Relaxed structures from a DFT study of these cases:
- a 2-atom Co cluster on graphene
- a single Co adatom on graphene
- a 3-atom Co cluster on graphene
- a 4-atom Co cluster on graphene
- a 5-atom Co cluster on graphene
- a 6-atom Co cluster on graphene

They can include metastable forms and reference structures, such as a clean host or a free molecule. Learned potentials proposed many of the starting structures, and made any amorphous part.

A slab (C50Co6, net moment 12.7 μB), relaxed in r2SCAN+rVV10:
56
Lattice="12.2745 0 0 6.1372 10.63 0 0 0 18.5" pbc="T T F"
C 8.588 6.366 1.935
C 7.356 7.076 1.932
C 9.832 7.085 1.938
C 7.357 8.514 1.938
C 9.833 8.506 1.937
C 8.587 9.225 1.942
C 2.455 0.014 1.984
C 4.913 0.006 1.998
C 7.366 0 2.021
C 9.818 0.001 2.022
C 12.268 0.008 2.002
C 1.223 0.718 2.002
C 3.686 0.715 1.999
C 6.139 0.71 2.017
C 8.592 0.709 2.025
C 11.043 0.712 2.019
C 3.682 2.128 2.018
C 6.136 2.125 2.021
C 8.592 2.124 2.02
C 11.047 2.128 2.023
C 13.501 2.131 2.02
C 2.455 2.837 2.023
C 4.909 2.833 2.021
C 7.364 2.829 2.015
C 9.819 2.833 2.017
C 12.273 2.836 2.023
C 4.905 4.248 2.017
C 7.361 4.242 1.996
C 9.823 4.246 1.998
C 2.455 4.252 2.026
C 12.275 4.252 2.019
C 8.591 4.947 1.976
C 3.681 4.959 2.021
C 6.131 4.952 1.999
C 11.05 4.955 2
C 13.503 4.96 2.021
C 3.681 6.377 2.016
C 6.125 6.37 1.978
C 11.059 6.372 1.98
C 13.507 6.376 2.016
C 4.902 7.087 1.996
C 12.284 7.085 1.998
C 14.731 7.088 2.02
C 12.285 8.505 2
C 14.731 8.503 2.02
C 17.177 8.504 1.996
C 6.125 9.22 1.983
C 11.061 9.219 1.981
C 13.507 9.215 2.017
C 15.955 9.214 2.016
Co 7.803 6.588 3.987
Co 10.01 7.858 3.999
Co 7.904 8.98 4.009
Co 9.235 6.64 5.752
Co 7.213 7.8 5.836
Co 9.252 8.975 5.847

A slab (C50Co6, net moment 10.7 μB), relaxed in r2SCAN+rVV10:
56
Lattice="12.2745 0 0 6.1372 10.63 0 0 0 18.5" pbc="T T F"
C 12.273 0.003 1.881
C 1.228 0.716 1.943
C 11.049 0.703 1.86
C 11.062 2.11 1.853
C 9.828 2.813 1.876
C 12.284 2.827 1.92
C 9.831 4.243 1.864
C 8.587 4.95 1.889
C 8.589 6.381 1.928
C 7.35 7.094 1.908
C 7.35 8.525 1.936
C 17.172 8.509 1.907
C 6.123 9.225 1.884
C 15.951 9.211 1.929
C 15.954 10.622 1.9
C 2.456 0.024 2.014
C 8.592 0.688 1.964
C 1.235 2.127 1.966
C 8.592 2.108 1.967
C 2.458 2.836 2.037
C 7.355 2.821 2.027
C 7.357 4.244 2.001
C 12.295 4.242 1.983
C 11.059 4.952 1.962
C 13.509 4.959 2.049
C 6.12 6.384 1.994
C 15.951 6.382 2.033
C 4.89 7.096 1.977
C 14.727 7.089 2.037
C 14.727 8.504 2.004
C 8.588 9.231 2.026
C 13.503 9.211 2.045
C 13.501 10.623 2.033
C 4.916 0.003 2.093
C 3.685 0.717 2.07
C 6.138 0.705 2.073
C 3.685 2.13 2.07
C 6.134 2.122 2.073
C 4.909 2.835 2.087
C 2.459 4.253 2.059
C 4.904 4.251 2.084
C 3.68 4.962 2.071
C 6.124 4.958 2.055
C 11.059 6.376 2.116
C 13.504 6.382 2.069
C 9.823 7.089 2.056
C 12.288 7.092 2.105
C 9.826 8.521 2.116
C 12.28 8.506 2.096
C 11.057 9.221 2.112
Co 8.327 4.818 3.946
Co 7.118 6.795 3.925
Co 9.254 2.719 3.961
Co 10.662 4.608 3.95
Co 9.585 6.779 4.049
Co 8.35 8.787 4.036

A slab (C50Co6, net moment 8 μB), relaxed in PBEsol:
56
Lattice="12.294 0 0 6.147 10.6469 0 0 0 18.5294" pbc="T T F"
C 8.614 6.396 1.841
C 9.85 4.258 1.932
C 8.598 4.963 1.85
C 6.119 6.389 1.934
C 7.361 7.098 1.911
C 9.852 7.109 1.949
C 2.461 0.023 2.047
C 12.292 0.005 1.962
C 1.231 0.717 1.994
C 8.603 0.686 2.044
C 11.067 0.706 1.964
C 1.237 2.129 1.988
C 3.688 2.132 2.049
C 11.083 2.115 1.973
C 2.462 2.84 2.016
C 9.846 2.82 2.029
C 12.306 2.831 1.965
C 12.321 4.248 1.977
C 2.463 4.258 2.014
C 4.902 4.253 2.028
C 7.36 4.25 1.964
C 3.682 4.968 2.014
C 6.121 4.962 1.994
C 11.092 4.967 1.955
C 13.533 4.967 2.005
C 11.089 6.395 2.002
C 13.53 6.388 2.017
C 15.972 6.389 1.998
C 4.89 7.108 1.965
C 12.309 7.104 2.03
C 14.748 7.099 2.01
C 7.365 8.536 2.014
C 9.851 8.535 2.048
C 12.3 8.52 2.047
C 14.749 8.516 2.01
C 17.199 8.526 1.954
C 6.129 9.242 1.962
C 13.524 9.224 2.042
C 15.975 9.228 1.981
C 15.98 10.64 1.99
C 4.921 0.005 2.084
C 3.691 0.718 2.069
C 6.144 0.706 2.086
C 6.137 2.123 2.081
C 8.601 2.108 2.062
C 4.912 2.837 2.055
C 7.363 2.823 2.067
C 8.611 9.247 2.058
C 11.075 9.235 2.069
C 13.521 10.639 2.065
Co 7.98 4.747 3.827
Co 10.347 4.686 3.814
Co 6.834 6.698 3.794
Co 9.247 6.668 3.825
Co 9.052 2.812 3.921
Co 8.12 8.56 3.923

A slab (C50Co6, net moment 10 μB), relaxed in rev-vdW-DF2:
56
Lattice="12.3195 0 0 6.1598 10.669 0 0 0 18.5679" pbc="T T F"
C 8.619 4.973 1.849
C 8.628 6.407 1.847
C 9.869 4.266 1.89
C 11.109 4.977 1.932
C 6.139 6.403 1.941
C 7.378 7.114 1.896
C 12.318 0.003 1.968
C 1.234 0.716 2.004
C 11.09 0.708 1.968
C 1.238 2.132 1.995
C 11.101 2.122 1.952
C 2.467 2.845 2.03
C 9.865 2.832 1.994
C 12.33 2.837 1.957
C 2.468 4.267 2.026
C 4.915 4.263 2.036
C 7.381 4.26 1.971
C 12.343 4.258 1.971
C 3.69 4.979 2.027
C 6.139 4.973 1.999
C 13.56 4.978 2.011
C 11.108 6.407 1.994
C 13.557 6.403 2.024
C 16.007 6.403 2.014
C 4.905 7.122 1.976
C 9.866 7.12 1.966
C 12.332 7.118 2.032
C 14.78 7.115 2.027
C 7.383 8.549 1.995
C 14.781 8.536 2.032
C 17.237 8.543 1.961
C 16.01 9.248 1.999
C 6.147 9.258 1.955
C 16.014 10.665 2.005
C 2.465 0.016 2.06
C 4.93 0.004 2.097
C 3.698 0.716 2.082
C 6.158 0.708 2.097
C 8.622 0.696 2.061
C 3.695 2.136 2.063
C 6.152 2.129 2.079
C 8.621 2.122 2.069
C 4.922 2.843 2.061
C 7.378 2.831 2.051
C 9.868 8.55 2.05
C 12.325 8.537 2.059
C 13.552 9.245 2.063
C 8.626 9.259 2.067
C 11.095 9.252 2.077
C 13.55 10.665 2.084
Co 7.998 4.709 3.921
Co 10.444 4.674 3.877
Co 6.824 6.701 3.892
Co 9.274 6.67 3.916
Co 9.144 2.818 4.074
Co 8.122 8.557 4.073

A slab (C50Co6, net moment 12.1 μB), relaxed in PBEsol:
56
Lattice="12.294 0 0 6.147 10.6469 0 0 0 18.5294" pbc="T T F"
C 6.138 0.699 1.941
C 8.62 0.707 1.945
C 6.138 2.141 1.933
C 8.62 2.131 1.939
C 7.371 2.853 1.932
C 13.519 10.633 1.946
C 2.458 -0.001 2.023
C 1.232 0.711 2.022
C 3.682 0.711 2.013
C 11.078 0.709 1.999
C 1.232 2.128 2.022
C 3.681 2.129 2.01
C 11.078 2.13 2.001
C 2.458 2.84 2.021
C 4.906 2.848 1.993
C 9.849 2.844 1.997
C 12.3 2.841 2.015
C 4.91 4.27 1.998
C 7.374 4.273 1.991
C 9.838 4.265 2.009
C 12.296 4.259 2.021
C 14.751 4.26 2.019
C 3.684 4.973 2.012
C 6.141 4.981 1.997
C 8.61 4.974 2.007
C 11.066 4.969 2.021
C 13.523 4.968 2.022
C 6.146 6.395 2.012
C 8.605 6.39 2.019
C 11.062 6.386 2.021
C 13.523 6.386 2.019
C 15.981 6.391 2.017
C 4.915 7.1 2.017
C 7.376 7.1 2.018
C 9.835 7.095 2.021
C 12.293 7.092 2.015
C 14.752 7.097 2.017
C 4.919 8.518 2.017
C 7.377 8.518 2.022
C 9.831 8.514 2.018
C 12.289 8.506 2.003
C 14.757 8.512 2.007
C 6.149 9.226 2.018
C 8.605 9.226 2.023
C 11.058 9.216 2.007
C 13.522 9.213 1.996
C 15.985 9.222 2.007
C 6.153 10.645 2.014
C 11.054 10.638 2.001
C 15.996 10.642 1.995
Co 6.67 0.282 3.933
Co 8.707 1.456 3.933
Co 6.671 2.64 3.908
Co 6.045 1.478 5.746
Co 7.989 0.352 5.772
Co 7.989 2.595 5.75

A slab (C50Co6, net moment 12.2 μB), relaxed in rev-vdW-DF2:
56
Lattice="12.3195 0 0 6.1598 10.669 0 0 0 18.5679" pbc="T T F"
C 2.463 -0.001 2.018
C 1.234 0.713 2.018
C 3.69 0.712 2.005
C 6.151 0.7 1.966
C 8.637 0.709 1.956
C 11.1 0.71 2
C 1.236 2.134 2.018
C 3.69 2.133 2.005
C 6.151 2.144 1.965
C 8.638 2.136 1.957
C 11.1 2.135 2
C 2.464 2.846 2.018
C 12.325 2.846 2.014
C 4.917 2.853 1.996
C 7.387 2.857 1.962
C 9.869 2.851 1.996
C 2.463 4.269 2.02
C 4.921 4.277 2.002
C 7.39 4.281 1.999
C 9.858 4.274 2.01
C 12.321 4.268 2.022
C 3.693 4.983 2.016
C 6.154 4.99 2.004
C 8.627 4.984 2.011
C 11.089 4.979 2.023
C 13.552 4.979 2.026
C 6.158 6.407 2.019
C 8.623 6.403 2.024
C 11.086 6.399 2.024
C 13.551 6.399 2.025
C 16.014 6.404 2.024
C 4.926 7.114 2.024
C 7.391 7.114 2.025
C 9.855 7.11 2.023
C 12.318 7.108 2.019
C 14.782 7.112 2.025
C 4.928 8.535 2.023
C 7.391 8.535 2.026
C 9.851 8.532 2.016
C 12.314 8.525 2.005
C 14.787 8.53 2.012
C 6.161 9.246 2.022
C 8.622 9.246 2.021
C 11.081 9.237 2.003
C 13.549 9.233 2
C 16.018 9.241 2.011
C 6.165 10.668 2.014
C 11.076 10.661 1.996
C 13.546 10.656 1.963
C 16.029 10.664 1.996
Co 6.745 0.24 4.009
Co 8.801 1.425 3.99
Co 6.745 2.612 4.002
Co 8.103 0.293 5.843
Co 8.101 2.561 5.84
Co 6.13 1.429 5.851
